Relaxed structures from a DFT study of a Si dangling bond (backed by three C) near the interface of SiO2 on the polar faces of 4H-SiC

They can include metastable forms and reference structures, such as a clean host or a free molecule. Learned potentials proposed many of the starting structures, and made any amorphous part.

A reaction's end (C91H9O63Si120, charge +1), relaxed in r2SCAN:
283
Lattice="11.0972 0 0 -0.4268 11.089 0 -0.8096 0.6209 25.9901" pbc="T T T"
C 4.061 4.635 0.503
C 4.93 1.634 0.64
C 3.17 7.625 0.621
C 7.958 1.041 0.728
C 0.97 5.301 0.72
C 6.157 6.864 0.695
C 8.275 9.027 0.697
C 2.315 10.56 0.749
C 10.848 0.112 0.755
C 1.884 2.382 0.751
C 10.011 3.051 0.776
C 7.031 3.89 0.771
C 9.181 6.067 0.807
C 0.181 8.289 0.795
C 5.301 9.816 0.776
Si 3.624 2.898 1.227
Si 2.752 5.853 1.163
Si 6.594 2.175 1.34
Si 5.738 5.131 1.29
Si 7.852 7.321 1.346
Si 4.876 8.085 1.326
Si 1.893 8.818 1.334
Si 7.031 10.321 1.262
Si 1.457 0.662 1.37
Si 0.603 3.579 1.374
Si 8.735 4.317 1.382
Si -0.227 6.585 1.427
Si 9.982 9.5 1.369
Si 4.031 11.042 1.353
Si 9.63 1.365 1.485
C 2.748 5.844 3.12
C 6.591 2.152 3.229
C 3.617 2.899 3.157
C 5.726 5.112 3.191
C 7.873 7.319 3.229
C 4.875 8.072 3.212
C 1.902 8.806 3.225
C 7.031 10.312 3.185
C 4.031 11.037 3.235
C 1.466 0.669 3.252
C 9.599 1.389 3.322
C 0.616 3.61 3.255
C 8.733 4.357 3.257
C -0.224 6.572 3.282
C 9.998 9.522 3.252
Si 3.181 1.179 3.848
Si 5.307 3.387 3.834
Si 2.337 4.126 3.812
Si 7.436 5.595 3.847
Si 4.446 6.342 3.815
Si 1.494 7.073 3.842
Si 6.589 8.572 3.828
Si 6.168 0.43 3.852
Si 0.207 1.896 3.911
Si 8.295 2.633 3.881
Si 10.442 4.844 3.883
Si 9.579 7.805 3.88
Si 3.603 9.308 3.856
Si 0.616 10.027 3.871
Si 8.723 10.752 3.889
C 6.166 0.419 5.749
C 5.309 3.382 5.74
C 2.339 4.127 5.729
C 7.438 5.597 5.743
C 4.45 6.345 5.724
C 1.49 7.075 5.743
C 6.586 8.567 5.732
C 3.18 1.175 5.755
C 0.197 1.899 5.789
C 8.293 2.633 5.766
C 10.439 4.851 5.766
C 9.581 7.809 5.766
C 3.604 9.306 5.755
C 0.618 10.031 5.769
C 8.72 10.757 5.774
Si 1.477 0.671 6.395
Si 9.575 1.397 6.379
Si 6.582 2.14 6.37
Si 3.609 2.895 6.378
Si 0.636 3.63 6.373
Si 8.723 4.362 6.366
Si 5.725 5.113 6.354
Si 2.759 5.846 6.373
Si -0.22 6.58 6.364
Si 7.861 7.329 6.356
Si 4.881 8.069 6.363
Si 1.904 8.8 6.381
Si 10.007 9.534 6.391
Si 7.011 10.28 6.388
Si 4.033 11.028 6.382
C 8.726 4.361 8.249
C 5.722 5.116 8.245
C -0.218 6.586 8.246
C 7.857 7.337 8.237
C 1.474 0.674 8.291
C 9.572 1.396 8.257
C 6.577 2.132 8.259
C 3.609 2.891 8.285
C 0.639 3.632 8.258
C 2.755 5.846 8.279
C 4.882 8.068 8.265
C 1.903 8.801 8.278
C 10.007 9.54 8.281
C 7.01 10.285 8.285
C 4.03 11.025 8.285
Si 10.034 3.111 8.847
Si 6.987 3.862 8.836
Si 9.156 6.118 8.822
Si 7.869 0.923 8.912
Si 4.879 1.657 8.933
Si 1.905 2.405 8.919
Si 4.029 4.614 8.913
Si 1.048 5.35 8.903
Si 6.159 6.835 8.884
Si 3.184 7.57 8.909
Si 0.193 8.306 8.894
Si 8.292 9.051 8.898
Si 5.305 9.789 8.915
Si 2.327 10.528 8.909
Si -0.669 11.271 8.904
C 10.044 3.1 10.715
C 6.977 3.854 10.694
C 9.152 6.123 10.676
C 7.872 0.929 10.83
C 1.902 2.414 10.834
C 4.031 4.616 10.833
C 1.045 5.347 10.823
C 6.16 6.835 10.789
C 3.187 7.573 10.826
C 0.188 8.301 10.793
C 8.29 9.051 10.8
C 5.305 9.79 10.826
C 2.321 10.531 10.806
C -0.674 11.28 10.802
C 4.875 1.657 10.87
Si 8.724 4.358 11.106
Si 1.464 0.681 11.41
Si 5.766 5.099 11.394
Si 2.757 5.849 11.447
Si -0.269 6.565 11.382
Si 7.875 7.306 11.387
Si 1.891 8.808 11.408
Si 10.006 9.55 11.396
Si 7.016 10.286 11.441
Si 9.58 1.43 11.453
Si 6.599 2.17 11.454
Si 3.595 2.904 11.496
Si 0.596 3.624 11.453
Si 4.898 8.067 11.458
Si 4.018 11.005 11.473
C 8.729 4.342 12.833
C 1.47 0.682 13.274
C 5.807 5.088 13.284
C -0.299 6.537 13.296
C 7.894 7.276 13.29
C 1.874 8.804 13.304
C 10.01 9.564 13.273
C 7.016 10.285 13.335
C 9.576 1.457 13.443
C 6.61 2.184 13.399
C 0.557 3.629 13.421
C 2.771 5.866 13.389
C 4.914 8.064 13.412
C 4.014 10.989 13.402
C 3.577 2.925 13.471
Si 7.632 5.446 13.808
Si 1.402 7.08 13.817
Si 8.348 2.883 13.894
Si 10.183 4.792 13.858
Si 4.557 6.312 13.931
Si 9.583 7.825 13.851
Si 0.605 10.056 13.892
Si 8.722 10.783 13.941
Si 6.166 0.432 13.97
Si 3.156 1.151 13.968
Si 0.216 1.874 14.002
Si 5.34 3.42 13.977
Si 2.24 4.183 14.034
Si 6.661 8.534 13.97
Si 3.563 9.233 14.016
C 8.713 4.415 15.162
H 1.063 7.22 15.282
O 9.543 7.948 15.487
O 0.678 10.207 15.545
O 6.045 0.418 15.587
O 2.957 1.031 15.604
O 5.48 3.646 15.618
O 4.784 6.196 15.571
O 6.986 8.56 15.607
O 8.731 10.519 15.576
O 0.428 1.659 15.668
O 1.99 4.466 15.68
O 3.331 8.961 15.661
Si 8.484 9.007 16.143
Si 1.531 0.547 16.23
H 8.697 4.457 16.248
H 1.699 6.949 16.162
Si 5.218 4.954 16.531
O 2.356 6.772 16.964
Si 6.223 0.723 17.148
H 10.383 1.714 17.096
Si 2.404 5.034 17.121
Si 3.135 8.343 17.133
O 7.451 1.754 17.317
O 3.908 4.663 17.457
O 6.304 5.304 17.664
O 8.753 8.948 17.71
O 4.885 1.424 17.756
O 4.547 8.114 17.824
O 1.239 11.496 17.831
O 6.063 10.364 17.852
O 10.015 1.501 17.965
O 2.097 9.094 18.091
Si 8.605 2.132 18.39
O 1.512 4.598 18.371
O 8.733 3.757 18.504
O 8.971 6.466 18.69
Si 5.597 9.043 18.664
Si 8.408 7.968 18.947
Si 1.473 10.34 18.966
Si 4.581 2.201 19.15
O 6.79 8.04 19.063
O 3.02 2.62 19.26
Si 5.922 5.029 19.265
O 5.525 3.469 19.376
Si 8.734 5.057 19.477
O 0.059 10.01 19.647
Si 1.905 3.69 19.701
O 8.146 1.443 19.78
H 4.869 5.913 19.752
O 4.835 9.541 19.978
O 7.265 5.212 20.143
O 0.556 2.968 20.215
O 2.509 10.672 20.179
O 4.975 1.158 20.306
O 9.06 8.569 20.279
O 9.847 4.851 20.619
Si 4.063 10.76 20.691
Si 10.09 9.685 20.827
O 2.453 4.65 20.903
Si 8.662 1.16 21.284
Si -0.5 3.585 21.305
O 9.246 10.978 21.303
O 9.525 2.468 21.718
O 1.052 6.694 21.753
O -0.218 9.027 22.074
O 7.347 0.929 22.214
Si 1.655 5.252 22.198
O 4.533 10.652 22.231
O 0.421 4.208 22.503
Si 0.197 7.635 22.763
Si 5.625 11.523 23.082
O 9.964 6.795 23.195
O 2.531 5.524 23.523
O 5.211 1.573 23.821
O 1.145 7.915 24.047
O 8.833 4.461 24.089
O 4.103 3.703 24.216
O 9.76 2.032 24.308
O 5.084 5.991 24.309
O 3.937 8.183 24.263
O 6.677 8.25 24.271
O 2.385 10.117 24.325
O 8.708 10.375 24.325
O 6.162 10.658 24.319
O -0.003 11.24 24.323
O 2.617 1.585 24.358
Si 9.586 5.879 24.469
Si 3.685 5.178 24.615
Si 4.069 2.208 24.747
Si 5.322 7.515 24.818
Si 2.444 8.563 24.764
Si 7.319 9.669 24.837
Si 1.496 11.32 24.897
Si 9.631 11.627 24.881
Si 8.795 3.124 25.039
O 7.441 2.143 25.318
O -0.096 5.668 25.279
O 8.544 6.766 25.348
H 0.993 3.015 25.646
H 6.254 4.5 25.667
H -0.649 8.863 25.69
H 4.457 10.446 25.674

A reaction's end (C91H9O63Si120, charge +1), relaxed in r2SCAN:
283
Lattice="11.0972 0 0 -0.4268 11.089 0 -0.8096 0.6209 25.9901" pbc="T T T"
C 4.062 4.632 0.5
C 4.932 1.631 0.641
C 3.172 7.623 0.623
C 7.96 1.038 0.73
C 0.972 5.299 0.721
C 6.159 6.861 0.696
C 8.277 9.024 0.698
C 10.85 0.109 0.756
C 1.886 2.38 0.752
C 10.013 3.049 0.777
C 7.032 3.887 0.772
C 9.183 6.064 0.809
C 0.183 8.287 0.797
C 5.303 9.813 0.778
C 2.317 10.557 0.75
Si 3.626 2.896 1.226
Si 2.754 5.851 1.162
Si 6.595 2.172 1.341
Si 5.739 5.128 1.288
Si 7.854 7.318 1.346
Si 4.878 8.083 1.327
Si 1.896 8.816 1.335
Si 7.033 10.319 1.262
Si 1.459 0.659 1.37
Si 0.605 3.576 1.374
Si 8.737 4.314 1.383
Si -0.225 6.583 1.427
Si 9.984 9.497 1.37
Si 4.033 11.04 1.354
Si 9.632 1.362 1.486
C 2.75 5.841 3.121
C 6.593 2.149 3.231
C 3.619 2.896 3.158
C 5.728 5.109 3.191
C 7.875 7.317 3.231
C 4.878 8.07 3.213
C 1.904 8.803 3.227
C 7.033 10.309 3.186
C 4.034 11.034 3.236
C 1.468 0.666 3.254
C 9.601 1.386 3.324
C 0.618 3.607 3.256
C 8.735 4.354 3.258
C -0.222 6.57 3.284
C 10 9.519 3.254
Si 3.184 1.177 3.848
Si 5.309 3.385 3.835
Si 2.34 4.124 3.813
Si 7.437 5.592 3.848
Si 4.448 6.339 3.816
Si 1.496 7.07 3.843
Si 6.591 8.569 3.829
Si 6.17 0.427 3.852
Si 0.209 1.894 3.912
Si 8.297 2.63 3.882
Si 10.444 4.842 3.884
Si 9.581 7.802 3.881
Si 3.606 9.305 3.857
Si 0.618 10.024 3.872
Si 8.725 10.749 3.89
C 5.311 3.38 5.741
C 2.342 4.124 5.731
C 7.441 5.594 5.744
C 4.453 6.342 5.726
C 1.492 7.072 5.745
C 6.589 8.564 5.734
C 6.169 0.416 5.751
C 3.183 1.172 5.756
C 0.199 1.896 5.791
C 8.296 2.631 5.768
C 10.441 4.848 5.768
C 9.584 7.806 5.768
C 3.606 9.303 5.757
C 0.621 10.029 5.772
C 8.723 10.754 5.776
Si 1.48 0.668 6.396
Si 9.578 1.395 6.38
Si 6.584 2.137 6.371
Si 3.611 2.892 6.38
Si 0.639 3.628 6.375
Si 8.726 4.36 6.367
Si 5.728 5.11 6.356
Si 2.761 5.843 6.375
Si -0.217 6.577 6.365
Si 7.863 7.326 6.357
Si 4.883 8.066 6.364
Si 1.906 8.797 6.382
Si 10.009 9.531 6.391
Si 7.014 10.277 6.388
Si 4.035 11.026 6.383
C 5.724 5.113 8.247
C -0.214 6.583 8.25
C 7.861 7.333 8.24
C 1.477 0.672 8.293
C 9.575 1.393 8.259
C 6.58 2.129 8.261
C 3.611 2.888 8.287
C 0.642 3.629 8.26
C 8.729 4.359 8.252
C 2.758 5.843 8.281
C 4.885 8.065 8.268
C 1.905 8.799 8.28
C 10.009 9.537 8.284
C 7.013 10.281 8.287
C 4.033 11.023 8.287
Si 10.037 3.109 8.849
Si 6.99 3.86 8.837
Si 9.16 6.115 8.824
Si 7.872 0.92 8.911
Si 4.88 1.654 8.935
Si 1.908 2.403 8.921
Si 4.031 4.61 8.916
Si 1.052 5.347 8.906
Si 6.162 6.833 8.885
Si 3.186 7.567 8.912
Si 0.196 8.303 8.896
Si 8.294 9.048 8.897
Si 5.306 9.786 8.916
Si 2.33 10.525 8.911
Si -0.665 11.269 8.903
C 10.048 3.099 10.717
C 6.981 3.851 10.694
C 9.159 6.121 10.682
C 7.875 0.925 10.831
C 1.905 2.412 10.836
C 4.034 4.613 10.834
C 1.05 5.344 10.827
C 6.163 6.832 10.794
C 3.189 7.57 10.827
C 0.19 8.299 10.797
C 8.292 9.048 10.804
C 5.306 9.787 10.829
C 2.324 10.527 10.807
C -0.67 11.278 10.806
C 4.877 1.654 10.872
Si 8.727 4.355 11.108
Si 1.471 0.679 11.411
Si 5.767 5.093 11.395
Si -0.257 6.561 11.386
Si 7.878 7.301 11.381
Si 1.897 8.804 11.417
Si 10.01 9.55 11.387
Si 7.014 10.284 11.438
Si 9.583 1.431 11.45
Si 6.601 2.167 11.452
Si 3.598 2.903 11.505
Si 0.601 3.622 11.459
Si 2.762 5.847 11.46
Si 4.896 8.064 11.461
Si 4.019 11.003 11.479
C 8.733 4.342 12.836
C 1.472 0.68 13.275
C 5.81 5.084 13.282
C -0.287 6.535 13.311
C 7.896 7.275 13.311
C 1.875 8.802 13.301
C 10.009 9.564 13.284
C 7.015 10.283 13.341
C 9.581 1.457 13.441
C 6.614 2.18 13.393
C 0.561 3.628 13.422
C 2.777 5.864 13.38
C 4.914 8.058 13.413
C 4.015 10.984 13.406
C 3.577 2.922 13.478
Si 7.627 5.427 13.816
Si 9.592 7.82 13.759
Si 8.347 2.879 13.893
Si 10.189 4.782 13.864
Si 4.552 6.302 13.938
Si 1.423 7.082 13.897
Si 0.624 10.056 13.888
Si 8.716 10.794 13.927
Si 6.157 0.437 13.972
Si 3.16 1.147 13.975
Si 0.223 1.876 14.006
Si 5.341 3.414 13.977
Si 6.646 8.535 13.952
Si 3.555 9.224 14.041
Si 2.242 4.195 14.06
C 8.714 4.409 15.166
H 1.212 7.182 15.351
O 9.53 7.956 15.531
O 0.637 10.193 15.548
O 6.052 0.433 15.589
O 2.951 0.997 15.606
O 5.508 3.627 15.61
O 4.799 6.175 15.567
O 6.992 8.54 15.604
O 8.721 10.543 15.581
O 0.427 1.651 15.667
O 1.983 4.484 15.676
O 3.321 8.944 15.658
H -0.712 7.941 15.996
Si 1.523 0.534 16.24
Si 8.374 9.109 16.21
H 8.69 4.44 16.253
Si 5.189 4.921 16.534
H 10.407 1.768 17.125
Si 2.399 5.132 17.113
O 2.436 6.753 17.088
Si 3.082 8.247 17.121
Si 6.229 0.738 17.153
O 7.442 1.789 17.315
O 3.882 4.579 17.42
O 6.283 5.295 17.657
O 8.796 8.937 17.721
O 4.887 1.389 17.793
O 4.544 8.189 17.794
O 6.154 10.372 17.817
O 1.214 11.492 17.838
O 9.996 1.496 17.957
O 2.073 9.095 18.064
O 1.495 4.591 18.338
Si 8.598 2.145 18.395
O 8.735 3.767 18.513
Si 5.592 9.075 18.632
O 8.967 6.477 18.695
Si 8.395 7.969 18.979
O 6.787 8.062 19.034
Si 1.477 10.317 18.956
Si 4.555 2.208 19.164
O 2.995 2.612 19.259
Si 5.893 5.032 19.254
O 5.511 3.47 19.38
Si 8.717 5.064 19.487
Si 1.883 3.705 19.661
H 4.838 5.917 19.736
O 0.059 10 19.65
O 8.139 1.442 19.778
O 4.883 9.612 19.956
O 7.241 5.232 20.13
O 0.531 2.99 20.194
O 2.511 10.653 20.174
O 9.049 8.582 20.297
O 4.937 1.194 20.352
O 9.817 4.867 20.64
Si 4.058 10.777 20.694
Si -1.001 9.694 20.837
O 2.439 4.651 20.88
Si 8.66 1.164 21.283
Si -0.509 3.596 21.299
O 9.252 10.988 21.305
O 9.515 2.477 21.715
O 1.051 6.697 21.751
O -0.22 9.029 22.085
O 7.345 0.923 22.212
Si 1.656 5.249 22.18
O 4.529 10.64 22.234
O 0.418 4.213 22.496
Si 0.199 7.633 22.765
Si 5.622 11.515 23.079
O 9.966 6.795 23.198
O 2.537 5.515 23.508
O 5.212 1.565 23.824
O 8.834 4.459 24.091
O 1.148 7.909 24.05
O 4.111 3.699 24.218
O 9.76 2.029 24.307
O 5.085 5.989 24.308
O 3.94 8.182 24.265
O 6.68 8.246 24.272
O 2.385 10.114 24.326
O 8.711 10.372 24.326
O 6.164 10.654 24.318
O -0.001 11.238 24.324
O 2.618 1.584 24.36
Si 9.589 5.876 24.469
Si 3.684 5.176 24.606
Si 4.072 2.204 24.747
Si 5.325 7.512 24.817
Si 2.446 8.56 24.765
Si 7.321 9.666 24.836
Si 1.498 11.318 24.897
Si 9.632 11.625 24.881
Si 8.796 3.121 25.039
O 7.442 2.141 25.32
O -0.093 5.663 25.28
O 8.547 6.763 25.35
H 0.994 3.012 25.647
H 6.255 4.496 25.668
H -0.646 8.861 25.691
H 4.46 10.444 25.675

A reaction's end (C91H9O63Si120, charge +1), relaxed in r2SCAN:
283
Lattice="11.0972 0 0 -0.4268 11.089 0 -0.8096 0.6209 25.9901" pbc="T T T"
C 4.061 4.633 0.501
C 4.931 1.632 0.64
C 3.17 7.624 0.621
C 7.959 1.039 0.729
C 0.971 5.299 0.72
C 6.157 6.862 0.695
C 8.276 9.025 0.696
C 2.316 10.558 0.75
C 10.85 0.11 0.755
C 1.885 2.381 0.752
C 10.012 3.049 0.777
C 7.032 3.888 0.772
C 9.182 6.065 0.808
C 0.182 8.287 0.796
C 5.302 9.814 0.776
Si 3.625 2.896 1.225
Si 2.753 5.851 1.161
Si 6.594 2.173 1.339
Si 5.738 5.129 1.287
Si 7.853 7.319 1.344
Si 4.877 8.083 1.324
Si 1.895 8.817 1.333
Si 7.032 10.319 1.26
Si 1.458 0.659 1.369
Si 0.604 3.577 1.373
Si 8.736 4.315 1.381
Si -0.226 6.583 1.426
Si 9.982 9.498 1.368
Si 4.032 11.041 1.352
Si 9.632 1.363 1.485
C 2.749 5.842 3.12
C 6.592 2.15 3.23
C 3.618 2.897 3.157
C 5.727 5.11 3.191
C 7.874 7.317 3.229
C 4.877 8.071 3.212
C 1.903 8.804 3.225
C 7.032 10.31 3.185
C 4.033 11.035 3.235
C 1.467 0.667 3.253
C 9.6 1.387 3.323
C 0.617 3.608 3.256
C 8.734 4.355 3.257
C -0.223 6.57 3.283
C 9.999 9.52 3.253
Si 3.183 1.177 3.847
Si 5.308 3.385 3.833
Si 2.339 4.124 3.811
Si 7.436 5.593 3.846
Si 4.447 6.34 3.814
Si 1.495 7.071 3.841
Si 6.59 8.57 3.827
Si 6.169 0.428 3.851
Si 0.208 1.894 3.91
Si 8.296 2.631 3.88
Si 10.443 4.842 3.882
Si 9.58 7.803 3.879
Si 3.605 9.306 3.855
Si 0.617 10.025 3.87
Si 8.724 10.75 3.888
C 6.167 0.417 5.75
C 5.311 3.38 5.74
C 2.341 4.125 5.73
C 7.44 5.595 5.743
C 4.452 6.343 5.725
C 1.491 7.073 5.744
C 6.588 8.565 5.733
C 3.182 1.173 5.756
C 0.198 1.896 5.79
C 8.295 2.631 5.766
C 10.44 4.849 5.766
C 9.582 7.807 5.766
C 3.605 9.304 5.756
C 0.62 10.029 5.77
C 8.722 10.755 5.774
Si 1.48 0.669 6.394
Si 9.576 1.395 6.378
Si 6.583 2.138 6.37
Si 3.611 2.893 6.378
Si 0.637 3.628 6.372
Si 8.725 4.36 6.365
Si 5.727 5.11 6.354
Si 2.761 5.844 6.372
Si -0.219 6.578 6.362
Si 7.862 7.327 6.355
Si 4.883 8.067 6.362
Si 1.906 8.798 6.379
Si 10.008 9.532 6.389
Si 7.013 10.278 6.387
Si 4.035 11.027 6.382
C 5.723 5.113 8.246
C -0.216 6.583 8.247
C 7.859 7.334 8.239
C 1.477 0.672 8.292
C 9.574 1.394 8.257
C 6.578 2.129 8.261
C 3.611 2.888 8.287
C 0.641 3.629 8.259
C 8.728 4.359 8.251
C 2.757 5.844 8.281
C 4.884 8.066 8.266
C 1.905 8.799 8.279
C 10.008 9.538 8.281
C 7.012 10.282 8.285
C 4.032 11.023 8.287
Si 10.036 3.108 8.848
Si 6.989 3.86 8.836
Si 9.158 6.115 8.822
Si 7.871 0.92 8.912
Si 4.88 1.655 8.935
Si 1.907 2.403 8.92
Si 4.031 4.611 8.913
Si 1.05 5.347 8.9
Si 6.161 6.833 8.884
Si 3.187 7.569 8.907
Si 0.194 8.304 8.891
Si 8.293 9.049 8.898
Si 5.307 9.787 8.917
Si 2.329 10.526 8.909
Si -0.667 11.27 8.902
C 10.047 3.098 10.716
C 6.98 3.852 10.694
C 9.155 6.121 10.681
C 7.874 0.926 10.83
C 1.904 2.412 10.835
C 4.034 4.612 10.837
C 1.048 5.345 10.825
C 6.162 6.833 10.79
C 3.19 7.572 10.828
C 0.189 8.299 10.793
C 8.291 9.049 10.799
C 5.306 9.788 10.829
C 2.324 10.528 10.81
C -0.671 11.279 10.801
C 4.875 1.655 10.874
Si 8.727 4.354 11.108
Si 1.466 0.68 11.411
Si 5.771 5.096 11.395
Si 2.762 5.846 11.436
Si -0.267 6.563 11.374
Si 7.875 7.305 11.388
Si 1.893 8.807 11.4
Si 10.005 9.551 11.392
Si 7.017 10.284 11.443
Si 9.582 1.428 11.454
Si 6.601 2.167 11.455
Si 3.596 2.901 11.505
Si 0.598 3.619 11.457
Si 4.903 8.067 11.464
Si 4.021 11.002 11.481
C 8.734 4.341 12.836
C 1.473 0.679 13.273
C 5.811 5.084 13.28
C -0.289 6.536 13.317
C 7.897 7.272 13.29
C 1.873 8.799 13.316
C 10.009 9.565 13.267
C 7.017 10.283 13.338
C 9.579 1.455 13.442
C 6.613 2.18 13.395
C 0.559 3.624 13.42
C 2.777 5.864 13.402
C 4.92 8.062 13.416
C 4.014 10.983 13.408
C 3.576 2.925 13.479
Si 1.422 7.073 13.714
Si 7.634 5.44 13.812
Si 9.577 7.833 13.845
Si 8.348 2.878 13.895
Si 10.186 4.775 13.869
Si 4.575 6.311 13.944
Si 0.599 10.062 13.893
Si 8.721 10.784 13.943
Si 6.166 0.431 13.977
Si 3.159 1.147 13.976
Si 0.218 1.87 14.007
Si 5.345 3.416 13.98
Si 6.666 8.534 13.976
Si 3.572 9.227 14.045
Si 2.234 4.178 14.063
C 8.715 4.411 15.166
H 0.689 7.352 15.349
O 9.562 7.952 15.482
O 0.669 10.203 15.541
O 6.049 0.427 15.59
O 2.955 1.019 15.607
O 5.508 3.634 15.611
O 4.812 6.18 15.569
O 7.005 8.556 15.607
O 8.742 10.518 15.574
O 0.431 1.654 15.667
O 1.965 4.493 15.677
H 1.366 7.116 15.675
O 3.313 8.947 15.66
Si 1.531 0.539 16.24
Si 8.497 9.01 16.151
H 8.698 4.45 16.252
Si 5.206 4.928 16.539
O 2.418 6.766 16.981
H 10.396 1.749 17.112
Si 2.402 5.127 17.112
Si 3.102 8.264 17.131
Si 6.223 0.739 17.155
O 7.451 1.774 17.313
O 3.887 4.604 17.418
O 6.29 5.289 17.67
O 8.773 8.946 17.712
O 4.885 1.442 17.754
O 4.553 8.151 17.797
O 1.231 11.485 17.836
O 6.083 10.387 17.857
O 10.011 1.512 17.967
O 2.091 9.084 18.082
Si 8.602 2.143 18.394
O 1.512 4.625 18.354
O 8.727 3.767 18.514
Si 5.59 9.058 18.649
O 8.959 6.47 18.694
Si 8.402 7.974 18.951
O 6.788 8.056 19.048
Si 1.476 10.314 18.961
Si 4.558 2.211 19.151
O 2.998 2.619 19.257
Si 5.899 5.033 19.27
O 5.5 3.476 19.4
Si 8.716 5.067 19.487
O 0.057 10.001 19.647
Si 1.893 3.713 19.671
H 4.845 5.925 19.741
O 8.142 1.446 19.779
O 4.845 9.551 19.975
O 7.244 5.223 20.146
O 0.539 2.999 20.192
O 2.504 10.656 20.181
O 4.956 1.162 20.303
O 9.052 8.573 20.286
O 9.819 4.865 20.639
Si 4.058 10.759 20.685
Si 10.089 9.686 20.827
O 2.449 4.654 20.891
Si 8.664 1.163 21.281
Si -0.506 3.597 21.297
O 9.247 10.981 21.302
O 9.527 2.47 21.716
O 1.052 6.698 21.752
O -0.224 9.029 22.079
O 7.349 0.931 22.214
Si 1.655 5.252 22.186
O 4.53 10.655 22.228
O 0.419 4.213 22.497
Si 0.196 7.637 22.761
Si 5.625 11.521 23.076
O 9.965 6.796 23.197
O 2.532 5.52 23.516
O 5.215 1.569 23.826
O 1.143 7.914 24.049
O 8.832 4.46 24.092
O 4.106 3.701 24.218
O 9.762 2.031 24.309
O 5.085 5.989 24.309
O 3.938 8.181 24.264
O 6.679 8.246 24.273
O 2.387 10.115 24.327
O 8.71 10.374 24.326
O 6.162 10.655 24.314
O -0.002 11.237 24.325
O 2.618 1.584 24.36
Si 9.588 5.877 24.467
Si 3.683 5.177 24.608
Si 4.071 2.205 24.745
Si 5.323 7.513 24.815
Si 2.444 8.561 24.762
Si 7.319 9.668 24.833
Si 1.498 11.318 24.896
Si 9.632 11.626 24.88
Si 8.796 3.122 25.038
O 7.442 2.141 25.32
O -0.095 5.663 25.28
O 8.547 6.765 25.349
H 0.994 3.013 25.646
H 6.254 4.497 25.667
H -0.647 8.861 25.69
H 4.459 10.445 25.674
